Computed properties of BeAg2SnTe4 (P1)

BeAg2SnTe4 was derived from BeAg2SnTe4 (I-42m; itself a constructed crystal) by rearranging the Be and Ag atoms into a pattern of space group P1.

How was it computed?
Structure relaxed by r2SCAN in the program VASP. Relaxed separately: PBEsol (GPAW) and the machine-learned potential MACE-MPA-0.

Computing times, on virtual CPUs of a shared AMD EPYC server
Method | k-points | One run
r2SCAN (VASP) | 5×5×4 | not given
r2SCAN (GPAW) | 5×5×4 | 14 min on 8 CPUs
PBEsol (GPAW) | 5×5×4 | 5.6 min on 8 CPUs
r2SCAN-L (VASP) | 5×5×4 | not given
MACE-MPA-0 | n/a | under 1 s on 1 CPU
One run is the wall time to compute the 16-atom cell from scratch, at fixed geometry with those k-points, plus any analysis of its bands, orbitals and charges, which differs between methods.

The density of states is a broadened average over interpolated bands, and can be 20% or more from the value at the Fermi level itself.

Where are the atoms?
The crystal is triclinic (P1). Its primitive cell in extended XYZ format, in Å:
16
Lattice="-3.1387 3.1176 6.2892 3.1041 -3.0915 6.2607 6.2594 6.2256 -0.0045" pbc="T T T"
Be 3.099 -3.04 6.25
Be -0.098 3.075 9.376
Ag 2.983 3.049 6.272
Ag 3.234 6.362 3.179
Ag 3.045 0.085 9.439
Ag 3.192 6.253 9.384
Sn 0.058 -0.044 6.156
Sn 3.052 3.133 0.116
Te -1.538 1.754 7.789
Te 4.658 1.697 7.957
Te 1.669 1.452 4.455
Te 4.815 4.786 11.143
Te 1.735 -1.635 7.736
Te 1.436 4.503 8.044
Te 1.268 1.552 10.923
Te 4.636 4.606 4.707

What is known of its stability?
At 0 K, MACE-MPA-0 finds no imaginary vibration at the zone centre. In r2SCAN another ordering, of space group C2, lies 46 meV/atom lower.

What does the calculation predict?
Formation energy (eV/atom): r2SCAN gives −0.198, PBEsol gives −0.112, MACE-MPA-0 gives −0.196
Volume per atom (Å³): r2SCAN gives 30.48, PBEsol gives 29.40, MACE-MPA-0 gives 31.16
Bulk modulus (GPa): MACE-MPA-0 gives 39
Density of states within 0.4 eV of E_F (states/eV per atom): r2SCAN gives 0.18, PBEsol gives 0.25

It has no band gap in r2SCAN.